Relaxed point defects in TeInTlO6 (P321)

Each is one defect in a periodic cell, named by the atoms that it adds and removes. Nearby atoms may have rearranged, and its site needn't be the most stable one. Unless it was free, the lattice is the bulk crystal's, which may come from another functional.

Tl in place of one O atom (In9O53Te9Tl10, charge +3), loosely relaxed in r2SCAN:
81
Lattice="9.0495 0 -4.9002 -4.5248 7.8371 -4.9002 4.5248 7.8371 4.9002" pbc="T T T"
Tl 1.918 7.806 -7.446
Tl 5.811 10.061 -7.429
Tl 5.908 5.568 -7.045
O 7.742 9.695 -6.307
O 7.621 4.564 -6.152
O 0.232 6.787 -6.137
O 5.99 7.481 -6.071
O 3.248 6.943 -5.982
O 4.351 9.599 -5.908
Tl 5.674 12.273 -5.216
In 7.886 8.006 -4.982
In 2.683 10.666 -4.977
In 7.338 2.853 -4.906
In 2.836 4.95 -4.898
In -1.155 7.801 -4.922
Te 4.511 7.918 -4.917
In 8.46 12.573 -4.627
O 4.389 6.242 -3.98
O -2.962 8.633 -4.043
O 7.906 1.037 -3.789
O 5.978 8.517 -3.838
O 3.218 8.825 -3.849
O 3.055 3.213 -3.65
O 7.528 6.216 -3.713
O 1.232 11.437 -3.723
O 10.17 11.453 -3.669
O 5.789 3.573 -3.605
O 8.928 3.678 -3.574
O 9.256 8.817 -3.556
O 0.188 8.88 -3.647
O 7.574 11.003 -3.562
O 9.04 14.256 -3.619
O 1.437 5.902 -3.508
O -1.343 6.123 -3.461
O 4.369 11.499 -3.505
O 5.957 13.659 -3.413
Te 8.82 5.367 -2.72
Tl 1.372 13.476 -2.651
Te 4.505 2.564 -2.567
Te 0.008 10.461 -2.601
Tl 1.302 2.283 -2.465
Te -0.003 5.227 -2.421
Tl 5.655 5.569 -2.4
Tl 1.871 7.84 -2.432
Tl 11.065 7.752 -2.353
Tl 5.808 10.063 -2.355
Te 9.04 10.358 -2.441
Te 4.513 13.056 -2.269
O -0.019 12.095 -1.593
O 3.212 1.637 -1.488
O 5.933 1.87 -1.472
O 4.376 4.109 -1.394
O 7.635 4.617 -1.397
O 9.189 6.734 -1.387
O 10.523 9.746 -1.428
O 1.408 9.798 -1.449
O 8.901 11.993 -1.399
O 1.242 4.25 -1.313
O 0.185 6.798 -1.283
O 7.731 9.499 -1.349
O 3.012 12.422 -1.302
O -0.301 1.479 -1.198
O 3.306 6.809 -1.157
O 5.771 12.042 -1.231
O 5.989 7.173 -1.016
O 4.265 9.414 -1.038
O 1.472 14.921 -1.024
O 12.297 6.745 -0.846
In 2.826 4.896 -0.064
Te 0.051 0.025 -0.017
Te 4.464 7.82 0
In 7.849 7.824 0.017
In 2.803 10.743 0.015
O 3.113 8.754 0.994
O 4.195 6.256 1.082
O 5.934 8.404 1.084
O 9.292 8.844 1.204
O 3.013 3.275 1.306
O 1.421 5.863 1.406
O 7.823 6.127 1.392
O 4.343 11.468 1.4

Tl in place of one O atom (In9O53Te9Tl10, charge +5), loosely relaxed in r2SCAN:
81
Lattice="9.0495 0 -4.9002 -4.5248 7.8371 -4.9002 4.5248 7.8371 4.9002" pbc="T T T"
Tl 1.973 7.83 -7.415
Tl 5.764 9.991 -7.425
Tl 5.908 5.541 -7.09
O 1.435 9.695 -6.338
O 7.697 9.717 -6.314
O 7.625 4.553 -6.167
O 0.27 6.818 -6.059
O 5.98 7.487 -6.136
O 3.246 6.93 -5.968
O 4.388 9.616 -5.827
In 7.302 2.816 -4.962
In 7.875 8.039 -5.022
Tl 4.967 13.068 -4.96
In 2.876 4.91 -4.866
In -1.156 7.846 -4.884
Te 4.542 7.871 -4.924
In 2.657 10.52 -4.852
In 8.298 12.565 -4.62
O -2.992 8.649 -4.111
O 4.451 6.169 -4.039
O 7.918 1.036 -3.803
O 9.009 3.626 -3.772
O 7.476 6.18 -3.81
O 6.002 8.408 -3.815
O 3.268 8.751 -3.794
O 10.122 11.447 -3.697
O 1.239 11.479 -3.698
O 3.106 3.162 -3.646
O 9.244 8.788 -3.566
O 0.22 8.929 -3.65
O 7.528 10.944 -3.613
O 9.024 14.232 -3.646
O 5.865 3.589 -3.545
O 1.452 5.9 -3.5
O -1.329 6.145 -3.46
O 4.343 11.547 -3.433
O 6.096 13.562 -3.252
Te 8.867 5.326 -3.004
Te -0.022 10.492 -2.579
Tl 1.378 13.479 -2.645
Te 4.555 2.575 -2.537
Tl 5.78 10.062 -2.461
Te 9.016 10.355 -2.483
Tl 1.304 2.297 -2.406
Te 0.002 5.221 -2.431
Tl 5.659 5.62 -2.396
Tl 1.848 7.833 -2.384
Tl 11.116 7.79 -2.384
Te 4.53 13.041 -2.058
O 9.163 6.744 -1.572
O -0.084 12.124 -1.58
O 3.244 1.636 -1.492
O 8.009 4.45 -1.485
O 4.451 4.113 -1.372
O 7.689 9.531 -1.39
O 10.474 9.725 -1.437
O 1.389 9.817 -1.444
O 8.876 11.987 -1.441
O 1.273 4.26 -1.33
O 0.186 6.78 -1.253
O 3.399 6.779 -1.234
O 2.971 12.449 -1.217
O 4.312 9.408 -1.059
O 5.761 11.984 -1.112
O 1.462 14.916 -1.054
O 6.078 7.105 -0.931
O 12.184 6.71 -0.805
In 2.892 4.862 -0.095
Te 4.479 7.812 -0.028
In 2.774 10.717 0.043
In 7.766 8.08 0.107
O 3.07 8.724 0.902
O 4.203 6.272 1.081
O 5.898 8.434 1.116
O 9.365 8.851 1.216
O 2.984 3.256 1.301
O 1.513 5.841 1.344
O 7.954 6.169 1.425
O 4.336 11.451 1.409
O 4.155 9.23 3.63
Te 4.548 7.822 4.86

Tl in place of one O atom (In9O53Te9Tl10, charge +2, atomic moments summing to 0.9 μB), loosely relaxed in r2SCAN:
81
Lattice="9.0495 0 -4.9002 -4.5248 7.8371 -4.9002 4.5248 7.8371 4.9002" pbc="T T T"
Tl 5.853 5.576 -7.393
Tl 5.819 10.098 -7.352
Tl 2.013 7.849 -7.256
O 4.406 4.216 -6.305
O 7.716 9.508 -6.325
O 7.579 4.593 -6.224
O 0.133 6.892 -6.213
O 1.436 9.769 -6.225
O 5.742 12.104 -6.162
O 4.3 9.403 -5.973
O 3.269 6.825 -5.907
O 6.014 7.201 -5.94
In 7.964 7.8 -5.103
Te 9.022 0.022 -4.898
In 7.331 2.932 -4.907
In 2.893 4.892 -4.855
Te 4.544 7.838 -4.897
In 2.816 10.752 -4.864
In 7.294 12.828 -4.886
In -1.198 7.832 -4.85
O 6.051 8.585 -3.903
O 7.761 1.005 -3.848
O 4.362 6.272 -3.812
O -3.068 8.43 -3.825
O 3.298 8.826 -3.819
O 8.796 14.107 -3.824
O 4.975 1.127 -3.623
O 3.105 3.19 -3.582
O 7.821 6.152 -3.569
O 0.196 8.853 -3.608
O 7.544 11.146 -3.611
O 5.786 3.601 -3.517
O 8.923 3.644 -3.53
O 1.438 5.841 -3.547
O -1.287 6.108 -3.497
O 9.079 8.828 -3.525
O 1.258 11.393 -3.544
O 4.313 11.59 -3.499
O 5.755 13.889 -3.549
Tl 1.308 2.19 -2.508
Tl 1.9 7.8 -2.515
Tl 5.726 10.327 -2.526
Te -0.018 10.416 -2.498
Te 9.024 10.509 -2.541
Te 4.536 2.578 -2.448
Te 0.019 5.149 -2.431
Te 9.044 5.182 -2.413
Tl 10.926 7.881 -2.429
Tl 5.648 5.429 -2.251
Te 4.455 13.116 -2.3
Tl 1.163 13.349 -2.314
Tl 7.008 7.694 -2.021
O 3.225 1.568 -1.494
O 1.384 9.71 -1.366
O 7.683 9.666 -1.378
O 10.443 9.796 -1.429
O -0.22 11.97 -1.356
O 4.312 4.083 -1.271
O 1.262 4.186 -1.32
O 7.575 4.604 -1.295
O 0.276 6.716 -1.328
O 9.133 6.843 -1.276
O 5.812 12.211 -1.308
O 3.038 12.462 -1.201
O -0.225 1.589 -1.082
O 3.18 6.791 -1.087
O 12.261 6.876 -1.054
O 4.312 9.46 -1.104
O 1.44 15.074 -1.066
In 2.741 4.9 0.048
Te 4.479 7.802 -0.023
In 2.827 10.715 -0.024
In 8.201 7.66 0.524
O 6.147 8.392 0.918
O 4.302 6.179 1.04
O 3.278 8.785 1.055
O 1.235 11.394 1.24
O 3.036 3.18 1.295
O 4.395 11.416 1.368
O 1.456 5.92 1.481
O 7.577 6.018 1.508

Tl in place of one O atom (In9O53Te9Tl10, charge +4, atomic moments summing to 0.8 μB), loosely relaxed in r2SCAN:
81
Lattice="9.0495 0 -4.9002 -4.5248 7.8371 -4.9002 4.5248 7.8371 4.9002" pbc="T T T"
Tl 1.933 7.842 -7.425
Tl 5.802 10.032 -7.434
Tl 5.902 5.565 -7.039
O 7.727 9.73 -6.296
O 7.617 4.566 -6.145
O 0.24 6.805 -6.101
O 5.988 7.503 -6.099
O 3.254 6.961 -5.986
O 4.386 9.641 -5.873
Tl 5.516 12.542 -5.144
In 7.885 8.031 -5
In 2.674 10.641 -4.958
In 7.33 2.835 -4.925
In 2.844 4.949 -4.888
In -1.167 7.812 -4.907
Te 4.524 7.922 -4.919
In 8.464 12.531 -4.623
O -2.977 8.635 -4.074
O 4.409 6.228 -4.014
O 7.918 1.039 -3.79
O 5.987 8.486 -3.824
O 3.225 8.82 -3.848
O 3.061 3.207 -3.652
O 7.5 6.227 -3.728
O 10.165 11.43 -3.672
O 1.23 11.45 -3.725
O 5.809 3.58 -3.586
O 8.951 3.664 -3.629
O 0.178 8.889 -3.636
O 7.566 10.977 -3.57
O 9.028 14.233 -3.623
O 1.438 5.905 -3.501
O -1.346 6.123 -3.457
O 9.251 8.788 -3.541
O 4.381 11.524 -3.502
O 5.997 13.668 -3.335
Te 8.816 5.355 -2.813
Tl 1.375 13.487 -2.678
Te 4.506 2.569 -2.563
Te -0.003 10.478 -2.602
Tl 1.295 2.279 -2.459
Te -0.006 5.226 -2.42
Tl 5.639 5.58 -2.406
Tl 1.861 7.846 -2.424
Tl 11.105 7.761 -2.368
Tl 5.816 10.068 -2.381
Te 9.04 10.343 -2.44
Te 4.512 13.069 -2.199
O -0.052 12.12 -1.613
O 3.21 1.632 -1.498
O 5.925 1.877 -1.456
O 4.387 4.111 -1.39
O 7.752 4.576 -1.399
O 9.223 6.68 -1.386
O 10.516 9.729 -1.423
O 1.397 9.812 -1.449
O 8.893 11.984 -1.408
O 1.241 4.247 -1.316
O 0.183 6.797 -1.274
O 7.728 9.488 -1.349
O 2.997 12.416 -1.292
O 3.337 6.802 -1.196
O 5.761 12.033 -1.196
O 4.29 9.413 -1.052
O 6.02 7.134 -0.996
O 1.458 14.886 -1.022
O 12.246 6.721 -0.824
In 2.833 4.888 -0.079
Te 4.472 7.815 -0.021
In 7.845 7.857 0.04
In 2.806 10.732 0.02
O 3.1 8.745 0.949
O 4.182 6.263 1.076
O 5.93 8.393 1.087
O 9.314 8.849 1.207
O 2.995 3.266 1.296
O 1.436 5.859 1.392
O 7.866 6.125 1.399
O 4.337 11.461 1.408
O 4.195 9.264 3.668
Te 4.561 7.833 4.878

Te in place of one O atom (In9O53Te10Tl9, charge +2), loosely relaxed in r2SCAN:
81
Lattice="9.0495 0 -4.9002 -4.5248 7.8371 -4.9002 4.5248 7.8371 4.9002" pbc="T T T"
Te 4.54 7.796 -9.757
Tl 5.894 5.497 -7.638
Tl 5.754 10.159 -7.463
Tl 1.834 7.781 -7.393
O 4.456 4.289 -6.305
O 1.411 9.736 -6.282
O 0.185 6.737 -6.181
O 5.737 12.111 -6.224
O 5.839 6.999 -5.997
O 4.341 9.382 -5.974
O 7.634 4.897 -5.92
O 3.072 6.895 -5.866
In 2.862 4.841 -4.932
In -1.139 7.832 -4.921
Te 4.418 7.815 -4.916
In 2.864 10.766 -4.946
In 7.331 12.711 -4.911
In 7.338 2.847 -4.752
Te 7.169 6.422 -4.539
O 6.003 8.275 -3.905
O 7.773 0.92 -3.812
O 4.198 6.263 -3.791
O -3.04 8.392 -3.782
O 3.327 8.919 -3.792
O 8.744 14.079 -3.767
O 3.021 3.195 -3.559
O 1.428 5.791 -3.615
O 0.206 8.876 -3.63
O 7.655 10.983 -3.614
O 1.331 11.398 -3.594
O 5.719 3.592 -3.523
O 8.868 3.648 -3.528
O 4.419 11.427 -3.5
O 5.973 13.655 -3.474
O -1.228 6.207 -3.385
O 9.28 8.822 -3.295
Tl 2.021 7.758 -2.678
Te -0.039 10.518 -2.645
Te 4.48 2.559 -2.46
Tl 5.878 10.042 -2.518
Tl 1.329 13.424 -2.458
Tl 1.289 2.241 -2.422
Te 0.096 5.232 -2.402
Te 9.069 10.483 -2.364
Te 4.532 12.993 -2.372
Te 9.038 5.339 -2.334
Tl 11.069 7.892 -2.289
Tl 5.628 5.483 -2.176
O -1.375 9.649 -1.538
O -0.152 12.04 -1.462
O 3.182 1.616 -1.409
O 0.556 6.796 -1.373
O 4.27 4.091 -1.295
O 1.249 4.237 -1.274
O 7.741 9.645 -1.278
O 1.291 9.689 -1.343
O 10.551 9.876 -1.298
O 5.785 12.02 -1.277
O 3.054 12.393 -1.269
O 7.5 4.648 -1.214
O 3.346 6.869 -1.137
O 9.362 6.872 -1.125
O 6.06 7.296 -1.107
O 4.377 9.454 -1.056
O -0.218 1.525 -1.041
O 12.38 6.788 -1.049
O 1.509 14.938 -0.936
In -0.19 8.486 -0.333
In 2.768 5.028 0.036
Te 4.543 7.852 -0.017
In 2.871 10.706 -0.036
In 7.897 7.826 0.056
O 4.382 6.236 0.996
O 3.188 8.777 0.989
O 5.99 8.42 1.097
O 3.029 3.258 1.188
O 9.254 8.876 1.293
O 1.274 11.323 1.294
O 1.503 6.024 1.427
O 7.761 6.083 1.427
O 4.2 11.451 1.599

Te in place of one O atom (In9O53Te10Tl9, charge +4), loosely relaxed in r2SCAN:
81
Lattice="9.0495 0 -4.9002 -4.5248 7.8371 -4.9002 4.5248 7.8371 4.9002" pbc="T T T"
Tl 5.871 5.669 -7.45
Tl 2.049 7.852 -7.381
Tl 5.787 10.043 -7.393
O -0.009 6.923 -6.447
O 4.487 4.316 -6.294
O 7.548 4.622 -6.259
O 7.681 9.52 -6.318
O 1.467 9.784 -6.29
O 5.781 12.081 -6.177
O 3.225 6.887 -5.877
O 5.957 7.214 -5.92
O 4.362 9.437 -5.903
In 7.87 7.783 -5.177
In 7.326 2.94 -4.951
In 2.873 4.947 -4.866
In -1.156 7.842 -4.858
In 2.807 10.756 -4.899
In 7.338 12.784 -4.88
Te 4.525 7.851 -4.832
O 7.849 1.04 -3.883
O -3.026 8.411 -3.893
O 8.831 14.124 -3.871
O 6.09 8.436 -3.752
O 3.278 8.861 -3.804
O 4.971 1.196 -3.715
O 4.313 6.293 -3.749
O 3.124 3.258 -3.611
O 8.915 3.653 -3.568
O 1.384 5.892 -3.589
O -1.304 6.125 -3.564
O 0.195 8.845 -3.617
O 7.6 11.105 -3.571
O 1.245 11.354 -3.559
O 4.4 11.505 -3.592
O 5.862 3.752 -3.532
O 5.903 13.786 -3.521
O 7.786 6.299 -3.376
O 8.868 8.68 -3.356
Tl 1.242 2.31 -2.606
Tl 11.158 7.824 -2.566
Te 4.63 2.7 -2.53
Te -0.015 5.186 -2.465
Tl 1.901 7.806 -2.518
Tl 5.761 10.231 -2.518
Te -0.041 10.397 -2.503
Te 9.116 10.64 -2.503
Te 9.088 5.119 -2.404
Te 4.502 13.018 -2.422
Tl 1.194 13.279 -2.36
Tl 5.637 5.652 -2.11
Te 7.749 7.839 -1.955
O 3.245 1.528 -1.668
O 10.53 9.774 -1.549
O 1.225 4.207 -1.368
O 0.207 6.734 -1.354
O -0.234 11.96 -1.383
O 4.324 4.104 -1.272
O 7.589 4.672 -1.299
O 9.29 6.887 -1.302
O 1.332 9.681 -1.343
O 7.846 9.733 -1.31
O 5.806 12.152 -1.313
O 3.074 12.396 -1.308
O -0.209 1.579 -1.156
O 4.301 9.309 -1.228
O 1.491 15.074 -1.172
O 2.965 6.79 -0.961
O 12.277 6.853 -1.049
Te 4.496 7.662 -0.159
In 2.864 10.67 -0.116
In 2.713 4.851 0.037
O 6.031 8.488 0.802
O 3.359 8.793 0.946
O 4.255 6.197 1.089
O 1.253 11.381 1.157
O 3.008 3.138 1.276
O 7.627 5.902 1.322
O 4.344 11.475 1.301
O 1.401 5.907 1.418
In 7.845 7.894 1.594
Te 4.541 7.86 4.826

Te in place of one O atom (In9O53Te10Tl9, charge +6), loosely relaxed in r2SCAN:
81
Lattice="9.0495 0 -4.9002 -4.5248 7.8371 -4.9002 4.5248 7.8371 4.9002" pbc="T T T"
Tl 1.997 7.884 -7.436
Tl 5.81 9.981 -7.402
Tl 5.905 5.557 -7.124
O 1.383 9.682 -6.324
O 7.733 9.709 -6.3
O 0.187 6.869 -6.151
O 5.974 7.498 -6.169
O 7.614 4.585 -6.149
O 3.199 6.945 -5.968
O 4.343 9.606 -5.888
In 7.29 2.851 -4.954
Te 4.536 7.885 -4.96
In 7.893 8.021 -5.016
In 2.903 4.908 -4.856
In -1.167 7.877 -4.867
In 2.616 10.505 -4.885
Te 5.033 12.931 -4.905
In 8.297 12.548 -4.637
O 4.472 6.18 -4.087
O -3.011 8.658 -4.124
O 7.898 1.051 -3.857
O 6.016 8.436 -3.88
O 3.303 8.782 -3.789
O 3.083 3.16 -3.653
O 7.473 6.218 -3.677
O 0.243 8.941 -3.662
O 10.114 11.443 -3.713
O 1.261 11.501 -3.689
O 8.995 14.237 -3.663
O 8.934 3.626 -3.629
O 7.52 10.956 -3.581
O 5.848 3.591 -3.512
O 1.447 5.893 -3.507
O -1.322 6.146 -3.473
O 9.239 8.765 -3.516
O 4.434 11.582 -3.512
O 6.055 13.595 -3.294
Te 8.84 5.324 -2.89
Te -0.003 10.492 -2.576
Tl 1.335 13.487 -2.641
Te 4.519 2.568 -2.533
Te 9.02 10.368 -2.471
Tl 1.289 2.284 -2.445
Te -0.002 5.225 -2.421
Tl 5.57 5.621 -2.381
Tl 1.857 7.83 -2.411
Tl 11.122 7.823 -2.363
Tl 5.808 9.993 -2.444
Te 4.576 13.043 -2.029
O -0.072 12.117 -1.583
O 3.206 1.638 -1.49
O 1.417 9.818 -1.453
O 4.404 4.101 -1.359
O 7.704 9.552 -1.364
O 10.481 9.743 -1.427
O 8.898 11.999 -1.434
O 1.241 4.246 -1.307
O 8.012 4.495 -1.263
O 9.192 6.672 -1.32
O 0.196 6.785 -1.251
O 3.402 6.794 -1.254
O 2.968 12.436 -1.331
O 5.791 11.982 -1.126
O 6.06 7.163 -1.005
O 4.342 9.455 -1.022
O 1.488 14.887 -1.047
O 12.199 6.709 -0.839
In 2.847 4.861 -0.078
Te 4.486 7.814 -0.038
In 2.766 10.713 0.043
In 7.8 8.037 0.055
O 3.074 8.713 0.888
O 4.2 6.244 1.036
O 8.156 6.035 1.105
O 5.927 8.343 1.138
O 9.343 8.845 1.23
O 2.989 3.245 1.309
O 4.319 11.46 1.404
O 1.476 5.846 1.452
O 4.16 9.222 3.596
Te 4.544 7.825 4.836

Te in place of one O atom (In9O53Te10Tl9, charge +5, atomic moments summing to 0.8 μB), loosely relaxed in r2SCAN:
81
Lattice="9.0495 0 -4.9002 -4.5248 7.8371 -4.9002 4.5248 7.8371 4.9002" pbc="T T T"
Tl 5.854 5.633 -7.402
Tl 2.055 7.822 -7.407
Tl 5.795 10.047 -7.388
O -0.001 6.923 -6.44
O 4.425 4.293 -6.286
O 7.692 9.524 -6.341
O 1.502 9.753 -6.317
O 7.565 4.664 -6.213
O 5.758 12.089 -6.174
O 5.969 7.27 -5.959
O 3.225 6.897 -5.859
O 4.367 9.463 -5.89
In 7.896 7.798 -5.202
In 7.358 2.929 -4.967
In 2.846 4.936 -4.871
In 2.799 10.764 -4.913
In 7.345 12.771 -4.883
In -1.136 7.824 -4.836
Te 4.539 7.86 -4.848
O 7.84 1.015 -3.921
O -3.014 8.471 -3.944
O 8.867 14.122 -3.874
O 4.384 6.26 -3.806
O 3.34 8.86 -3.763
O 4.927 1.142 -3.715
O 6.117 8.424 -3.733
O 3.128 3.253 -3.59
O 8.925 3.65 -3.579
O 5.861 3.679 -3.586
O 1.394 5.896 -3.579
O 0.224 8.854 -3.635
O 7.565 11.089 -3.585
O 1.244 11.375 -3.579
O 4.364 11.518 -3.592
O -1.309 6.152 -3.508
O 5.91 13.769 -3.523
O 7.792 6.303 -3.425
O 8.837 8.681 -3.343
Tl 1.295 2.38 -2.509
Te 4.646 2.649 -2.542
Tl 1.917 7.823 -2.505
Tl 5.709 10.235 -2.549
Te -0.032 10.402 -2.525
Te 9.056 10.619 -2.497
Te 9.105 5.129 -2.438
Te -0.007 5.21 -2.446
Tl 11.091 7.864 -2.414
Te 4.497 13.027 -2.417
Tl 5.658 5.539 -2.251
Tl 1.201 13.264 -2.336
Te 7.663 7.809 -1.997
O 3.258 1.528 -1.635
O 10.475 9.797 -1.508
O 1.349 9.697 -1.363
O -0.225 11.948 -1.381
O 4.387 4.07 -1.278
O 1.242 4.258 -1.319
O 7.56 4.693 -1.347
O 0.28 6.753 -1.327
O 9.224 6.882 -1.313
O 7.766 9.682 -1.322
O 5.788 12.141 -1.315
O 3.074 12.417 -1.285
O -0.242 1.535 -1.216
O 3.252 6.711 -1.176
O 1.524 15.071 -1.184
O 12.332 6.803 -1.076
O 4.317 9.366 -1.149
Te 4.434 7.768 -0.055
In 2.829 10.719 -0.077
In 2.775 4.875 0.041
O 5.956 8.528 0.886
O 3.126 8.752 0.896
O 4.285 6.217 1.069
O 1.218 11.384 1.196
O 3.018 3.159 1.272
O 7.62 5.901 1.324
O 1.44 5.932 1.426
O 4.333 11.474 1.36
In 7.778 7.887 1.644
Te 4.565 7.847 4.815

Te in place of one Tl atom (In9O54Te10Tl8, charge +3), loosely relaxed in r2SCAN:
81
Lattice="9.0495 0 -4.9002 -4.5248 7.8371 -4.9002 4.5248 7.8371 4.9002" pbc="T T T"
Tl 5.852 5.596 -7.376
Tl 1.88 7.818 -7.363
Tl 5.763 10.02 -7.307
O 4.466 4.18 -6.337
O 1.433 9.762 -6.271
O 7.642 4.678 -6.168
O 0.19 6.777 -6.204
O 5.832 12.044 -6.225
O 3.251 6.835 -5.957
O 6.009 7.234 -5.928
O 4.266 9.399 -5.745
In 2.924 4.846 -4.98
In -1.181 7.806 -4.975
In 7.378 2.901 -4.893
In 2.822 10.791 -4.911
In 7.359 12.76 -4.895
Te 4.504 7.734 -4.841
In 7.849 7.864 -4.806
O 8.849 14.061 -3.864
O 7.804 0.952 -3.821
O 4.332 6.135 -3.843
O -3.022 8.403 -3.83
O 5.921 8.388 -3.745
O 3.029 8.586 -3.676
O 9.311 8.875 -3.653
O 3.052 3.239 -3.585
O 5.8 3.548 -3.602
O -1.451 10.937 -3.63
O 7.644 11.044 -3.64
O 1.25 11.338 -3.577
O 8.95 3.602 -3.507
O 7.795 6.102 -3.542
O -1.24 6.169 -3.471
O 0.318 8.711 -3.526
O 4.366 11.446 -3.496
O 5.934 13.718 -3.516
O 1.512 6.162 -3.412
Tl 1.333 2.235 -2.456
Te 4.532 2.608 -2.492
Tl 5.895 5.525 -2.456
Tl 10.975 7.818 -2.48
Tl 5.91 10.16 -2.467
Te -0.033 10.435 -2.493
Te 9.12 10.439 -2.533
Tl 1.266 13.427 -2.513
Te 0.016 5.236 -2.383
Te 9.1 5.199 -2.421
Te 1.752 7.84 -2.442
Te 4.499 13.045 -2.413
O 1.501 9.531 -1.483
O 3.226 1.731 -1.356
O 4.407 4.199 -1.384
O -1.283 9.486 -1.408
O 7.806 9.534 -1.434
O 10.551 9.768 -1.429
O -0.07 11.97 -1.38
O 1.308 4.336 -1.333
O 7.625 4.61 -1.315
O 9.287 6.774 -1.321
O 0.333 6.964 -1.347
O 5.786 12.115 -1.284
O 3.025 12.442 -1.312
O 3.044 7.097 -1.225
O 12.343 6.839 -1.109
O 5.956 7.26 -1.148
O 4.354 9.519 -1.079
O 1.474 15.049 -1.092
O -0.166 1.61 -1.036
Te 4.535 7.919 -0.071
In 2.859 4.832 0.008
In 7.913 7.822 -0.035
In 2.948 10.808 0.03
Te 0.003 15.661 -0.011
O 4.281 6.248 0.841
O 6.02 8.435 1.015
O 3.303 8.844 1.056
O 9.226 8.865 1.316
O 1.341 11.41 1.269
O 1.488 5.86 1.37
O 7.714 6.105 1.37
O 4.535 11.577 1.353

Te in place of one Tl atom (In9O54Te10Tl8, charge +1), loosely relaxed in r2SCAN:
81
Lattice="9.0495 0 -4.9002 -4.5248 7.8371 -4.9002 4.5248 7.8371 4.9002" pbc="T T T"
Tl 5.835 5.573 -7.367
Tl 1.892 7.827 -7.353
Tl 5.808 10.075 -7.353
O 4.431 4.179 -6.31
O 1.443 9.772 -6.292
O 7.611 4.633 -6.182
O 0.205 6.779 -6.2
O 5.817 12.086 -6.218
O 3.286 6.836 -5.997
O 6.024 7.209 -5.94
O 4.324 9.43 -5.905
In 7.374 2.898 -4.896
In 2.891 4.892 -4.938
In -1.167 7.809 -4.941
Te 4.524 7.808 -4.894
In 7.878 7.852 -4.861
In 2.855 10.766 -4.919
In 7.362 12.755 -4.895
O 3.161 8.735 -3.853
O 8.86 14.056 -3.874
O 7.79 0.951 -3.837
O 4.316 6.219 -3.844
O -3.029 8.416 -3.837
O 5.975 8.434 -3.811
O 3.061 3.231 -3.595
O 5.798 3.561 -3.61
O 0.259 8.783 -3.555
O 9.287 8.872 -3.629
O 7.616 11.05 -3.614
O 1.268 11.36 -3.596
O 8.928 3.631 -3.513
O 1.45 5.988 -3.484
O -1.28 6.124 -3.5
O 7.776 6.123 -3.529
O 4.395 11.461 -3.504
O 5.964 13.722 -3.508
Te 4.534 2.61 -2.498
Tl 5.869 5.548 -2.469
Te 1.816 7.827 -2.454
Tl 10.967 7.825 -2.469
Te 9.087 10.441 -2.515
Te -0.02 10.459 -2.496
Tl 1.316 13.401 -2.47
Tl 1.334 2.241 -2.445
Te -0.002 5.194 -2.404
Te 9.079 5.216 -2.415
Tl 5.875 10.118 -2.441
Te 4.528 13.045 -2.41
O 3.237 1.711 -1.373
O 4.409 4.194 -1.395
O -1.295 9.518 -1.409
O 7.784 9.528 -1.415
O 1.446 9.676 -1.427
O 10.521 9.769 -1.411
O -0.112 12.008 -1.388
O 1.285 4.292 -1.313
O 7.61 4.613 -1.312
O 9.273 6.789 -1.312
O 0.264 6.868 -1.349
O 5.798 12.097 -1.287
O 3.059 12.433 -1.304
O 3.174 6.92 -1.056
O 12.319 6.858 -1.08
O 5.995 7.228 -1.103
O 4.318 9.43 -1.079
O 1.484 15.062 -1.087
O -0.175 1.605 -1.037
In 2.865 4.896 -0.003
Te 4.542 7.844 -0.021
In 7.914 7.821 -0.018
In 2.888 10.754 0.008
Te 0.006 15.662 -0.009
O 4.342 6.218 0.995
O 6.033 8.447 1.026
O 3.311 8.822 1.087
O 3.077 3.168 1.265
O 9.242 8.868 1.305
O 1.303 11.401 1.282
O 1.462 5.882 1.375
O 7.754 6.115 1.382
O 4.448 11.492 1.374

Te in place of one Tl atom (In9O54Te10Tl8, charge +2, atomic moments summing to 0.9 μB), loosely relaxed in r2SCAN:
81
Lattice="9.0495 0 -4.9002 -4.5248 7.8371 -4.9002 4.5248 7.8371 4.9002" pbc="T T T"
Tl 5.844 5.59 -7.371
Tl 1.884 7.819 -7.359
Tl 5.767 10.032 -7.313
O 4.451 4.18 -6.327
O 1.438 9.765 -6.273
O 7.63 4.663 -6.17
O 0.195 6.777 -6.203
O 5.83 12.058 -6.224
O 3.26 6.833 -5.963
O 6.015 7.224 -5.927
O 4.273 9.405 -5.777
In 2.91 4.861 -4.963
In -1.178 7.804 -4.966
In 7.377 2.9 -4.892
In 2.829 10.786 -4.911
In 7.36 12.757 -4.894
Te 4.512 7.748 -4.849
In 7.857 7.862 -4.818
O 8.853 14.059 -3.868
O 7.8 0.952 -3.824
O 4.328 6.151 -3.838
O -3.024 8.409 -3.834
O 5.938 8.4 -3.759
O 3.058 8.61 -3.702
O 3.054 3.239 -3.584
O 5.801 3.549 -3.602
O 9.308 8.875 -3.647
O -1.454 10.961 -3.63
O 7.638 11.044 -3.633
O 1.256 11.342 -3.582
O 8.943 3.61 -3.509
O 7.792 6.11 -3.54
O -1.252 6.157 -3.48
O 0.308 8.722 -3.535
O 4.371 11.449 -3.5
O 5.944 13.717 -3.515
O 1.502 6.125 -3.426
Te 4.533 2.609 -2.491
Tl 5.893 5.529 -2.46
Tl 10.978 7.823 -2.478
Tl 5.906 10.153 -2.459
Te -0.033 10.443 -2.494
Te 9.113 10.439 -2.526
Tl 1.275 13.423 -2.508
Tl 1.334 2.233 -2.449
Te 0.006 5.219 -2.389
Te 9.097 5.206 -2.421
Te 1.767 7.836 -2.445
Te 4.505 13.045 -2.415
O 1.494 9.555 -1.471
O 3.231 1.723 -1.358
O 4.407 4.199 -1.385
O -1.288 9.488 -1.41
O 7.803 9.531 -1.429
O 10.545 9.77 -1.422
O -0.078 11.978 -1.376
O 1.301 4.323 -1.327
O 7.623 4.612 -1.314
O 9.285 6.78 -1.321
O 0.321 6.941 -1.349
O 5.789 12.112 -1.285
O 3.032 12.44 -1.312
O 3.073 7.06 -1.201
O 12.336 6.843 -1.101
O 5.971 7.254 -1.142
O 4.343 9.5 -1.089
O 1.476 15.057 -1.097
O -0.175 1.608 -1.04
Te 4.542 7.906 -0.065
In 2.857 4.852 0.001
In 7.917 7.822 -0.033
In 2.929 10.792 0.019
Te 0.004 15.662 -0.01
O 4.291 6.243 0.871
O 6.027 8.447 1.01
O 3.306 8.842 1.059
O 9.231 8.866 1.314
O 1.332 11.408 1.274
O 1.482 5.868 1.366
O 7.726 6.113 1.371
O 4.511 11.552 1.355
